Relaxed crystal structures

Ba2GdCu2CoO7 (Pmmm), relaxed in r2SCAN+U:
{"group": "Pmmm", "cell": {"a": 3.858, "b": 3.876, "c": 11.721}, "sites": [["Ba", "2q", 0, 0, 0.3135], ["Gd", "1a", 0, 0, 0], ["Cu", "2t", 0.5, 0.5, 0.1405], ["Co", "1h", 0.5, 0.5, 0.5], ["O", "1d", 0.5, 0, 0.5], ["O", "2r", 0, 0.5, 0.1256], ["O", "2s", 0.5, 0, 0.1248], ["O", "2t", 0.5, 0.5, 0.3464]]}

Ba5Gd8Co4O21 (I4/m), relaxed in r2SCAN+U:
{"group": "I4/m", "cell": {"a": 13.887, "c": 5.772}, "sites": [["Ba", "2a", 0, 0, 0], ["Ba", "8h", 0.138, 0.4647, 0], ["Gd", "8h", 0.1663, 0.7515, 0], ["Gd", "8h", 0.3565, 0.589, 0], ["Co", "8h", 0.0412, 0.25, 0], ["O", "2b", 0, 0, 0.5], ["O", "8h", 0.036, 0.6278, 0], ["O", "16i", 0.0467, 0.8207, 0.2478], ["O", "16i", 0.1464, 0.2597, 0.2436]]}

Co36O37 (Cm), relaxed in r2SCAN+U:
{"group": "Cm", "cell": {"a": 17.043, "b": 9.872, "c": 10.411, "beta": 90.05}, "sites": [["Co", "2a", 0.1111, 0, 0.005], ["Co", "4b", 0.1178, 0.3396, 0.005], ["Co", "4b", 0.9532, 0.1651, 0.0042], ["Co", "2a", 0.9492, 0.5, 0.0036], ["Co", "4b", 0.2833, 0.1653, 0.0039], ["Co", "2a", 0.2827, 0.5, 0.005], ["Co", "2a", 0.116, 0, 0.5004], ["Co", "4b", 0.1161, 0.334, 0.4996], ["Co", "4b", 0.9489, 0.1672, 0.4991], ["Co", "2a", 0.9492, 0.5, 0.5084], ["Co", "4b", 0.282, 0.1671, 0.5088], ["Co", "2a", 0.2819, 0.5, 0.4979], ["Co", "2a", 0.8964, 0, 0.2495], ["Co", "4b", 0.892, 0.3377, 0.2585], ["Co", "4b", 0.0595, 0.1647, 0.2521], ["Co", "2a", 0.0591, 0.5, 0.2533], ["Co", "4b", 0.7264, 0.1692, 0.2518], ["Co", "2a", 0.7289, 0.5, 0.258], ["Co", "2a", 0.892, 0, 0.7409], ["Co", "4b", 0.8942, 0.3313, 0.7555], ["Co", "4b", 0.0613, 0.169, 0.7461], ["Co", "2a", 0.061, 0.5, 0.7528], ["Co", "4b", 0.7266, 0.1647, 0.7536], ["Co", "2a", 0.7253, 0.5, 0.7568], ["O", "2a", 0.1199, 0, 0.2036], ["O", "4b", 0.1155, 0.3337, 0.1962], ["O", "4b", 0.9463, 0.1747, 0.2037], ["O", "2a", 0.9484, 0.5, 0.195], ["O", "4b", 0.2821, 0.1663, 0.1948], ["O", "2a", 0.2818, 0.5, 0.1876], ["O", "2a", 0.1159, 0, 0.6917], ["O", "4b", 0.1173, 0.3366, 0.6904], ["O", "4b", 0.9489, 0.1666, 0.691], ["O", "2a", 0.9486, 0.5, 0.7002], ["O", "4b", 0.2819, 0.1673, 0.7013], ["O", "2a", 0.28, 0.5, 0.6883], ["O", "2a", 0.8932, 0, 0.4411], ["O", "4b", 0.8926, 0.3355, 0.4502], ["O", "4b", 0.0604, 0.1671, 0.4441], ["O", "2a", 0.0592, 0.5, 0.4447], ["O", "4b", 0.7277, 0.168, 0.4424], ["O", "2a", 0.7284, 0.5, 0.45], ["O", "2a", 0.8776, 0, 0.9272], ["O", "4b", 0.8954, 0.3292, 0.9484], ["O", "4b", 0.0676, 0.1844, 0.9325], ["O", "2a", 0.0598, 0.5, 0.9447], ["O", "4b", 0.7306, 0.1618, 0.9486], ["O", "2a", 0.7246, 0.5, 0.9495], ["O", "2a", 0.002, 0, 0.0434]]}

Co36O37 (P3m1), relaxed in r2SCAN+U:
{"group": "P3m1", "cell": {"a": 9.835, "c": 10.399}, "sites": [["Co", "3d", 0.1057, 0.8943, 0], ["Co", "3d", 0.1113, 0.8887, 0.4962], ["Co", "3d", 0.2208, 0.7792, 0.753], ["Co", "3d", 0.2249, 0.7751, 0.2527], ["Co", "3d", 0.4445, 0.5555, 0.5039], ["Co", "3d", 0.4442, 0.5558, 0.9995], ["Co", "3d", 0.5551, 0.4449, 0.2487], ["Co", "3d", 0.5561, 0.4439, 0.7486], ["Co", "3d", 0.7753, 0.2247, 0.9998], ["Co", "3d", 0.7777, 0.2223, 0.4954], ["Co", "3d", 0.8877, 0.1123, 0.7425], ["Co", "3d", 0.8905, 0.1095, 0.2461], ["O", "1a", 0, 0, 0.0491], ["O", "3d", 0.1113, 0.8887, 0.6882], ["O", "3d", 0.1166, 0.8834, 0.194], ["O", "3d", 0.2169, 0.7831, 0.9462], ["O", "3d", 0.2234, 0.7766, 0.4444], ["O", "3d", 0.4442, 0.5558, 0.1904], ["O", "3d", 0.4438, 0.5562, 0.6963], ["O", "3d", 0.5545, 0.4455, 0.4403], ["O", "3d", 0.5548, 0.4452, 0.9404], ["O", "3d", 0.7765, 0.2235, 0.6867], ["O", "3d", 0.778, 0.222, 0.1913], ["O", "3d", 0.8812, 0.1188, 0.9315], ["O", "3d", 0.8891, 0.1109, 0.4384]]}

Ba8Co7O21 (Cc), relaxed in r2SCAN+U:
{"group": "Cc", "cell": {"a": 11.531, "b": 17.777, "c": 11.513, "beta": 120.01}, "sites": [["Ba", "4a", 0, 0.0015, 0], ["Ba", "4a", 0.0186, 0.2383, 0.5126], ["Ba", "4a", 0.0216, 0.4857, 0.0118], ["Ba", "4a", 0.0271, 0.2444, 0.0043], ["Ba", "4a", 0.3232, 0.3765, 0.6607], ["Ba", "4a", 0.3482, 0.3763, 0.1708], ["Ba", "4a", 0.3616, 0.1213, 0.1618], ["Ba", "4a", 0.3693, 0.128, 0.7032], ["Co", "4a", 0.1691, 0.0252, 0.835], ["Co", "4a", 0.1759, 0.4424, 0.837], ["Co", "4a", 0.1823, 0.1678, 0.8326], ["Co", "4a", 0.1834, 0.306, 0.8388], ["Co", "4a", 0.1863, 0.4197, 0.3391], ["Co", "4a", 0.1875, 0.1241, 0.365], ["Co", "4a", 0.1988, 0.277, 0.3357], ["O", "4a", 0.0106, 0.0127, 0.25], ["O", "4a", 0.0329, 0.4869, 0.2655], ["O", "4a", 0.0428, 0.2392, 0.7665], ["O", "4a", 0.0506, 0.1917, 0.2685], ["O", "4a", 0.104, 0.3717, 0.9123], ["O", "4a", 0.105, 0.3715, 0.6899], ["O", "4a", 0.1065, 0.1137, 0.6786], ["O", "4a", 0.1094, 0.1068, 0.9088], ["O", "4a", 0.1116, 0.3562, 0.192], ["O", "4a", 0.1235, 0.3376, 0.4115], ["O", "4a", 0.2268, 0.0493, 0.4914], ["O", "4a", 0.2414, 0.0525, 0.2725], ["O", "4a", 0.2455, 0.4884, 0.4814], ["O", "4a", 0.2499, 0.4908, 0.263], ["O", "4a", 0.2613, 0.2355, 0.9815], ["O", "4a", 0.2606, 0.2389, 0.7681], ["O", "4a", 0.2732, 0.2375, 0.2536], ["O", "4a", 0.2872, 0.2076, 0.4835], ["O", "4a", 0.3189, 0.0878, 0.9046], ["O", "4a", 0.325, 0.373, 0.9111], ["O", "4a", 0.3432, 0.3661, 0.4177]]}

Cu2CoO4 (Fd-3m), relaxed in r2SCAN+U:
{"group": "Fd-3m", "origin": 2, "cell": {"a": 8.254}, "sites": [["Cu", "16c", 0, 0, 0], ["Co", "8b", 0.375, 0.375, 0.375], ["O", "32e", 0.24, 0.24, 0.24]]}
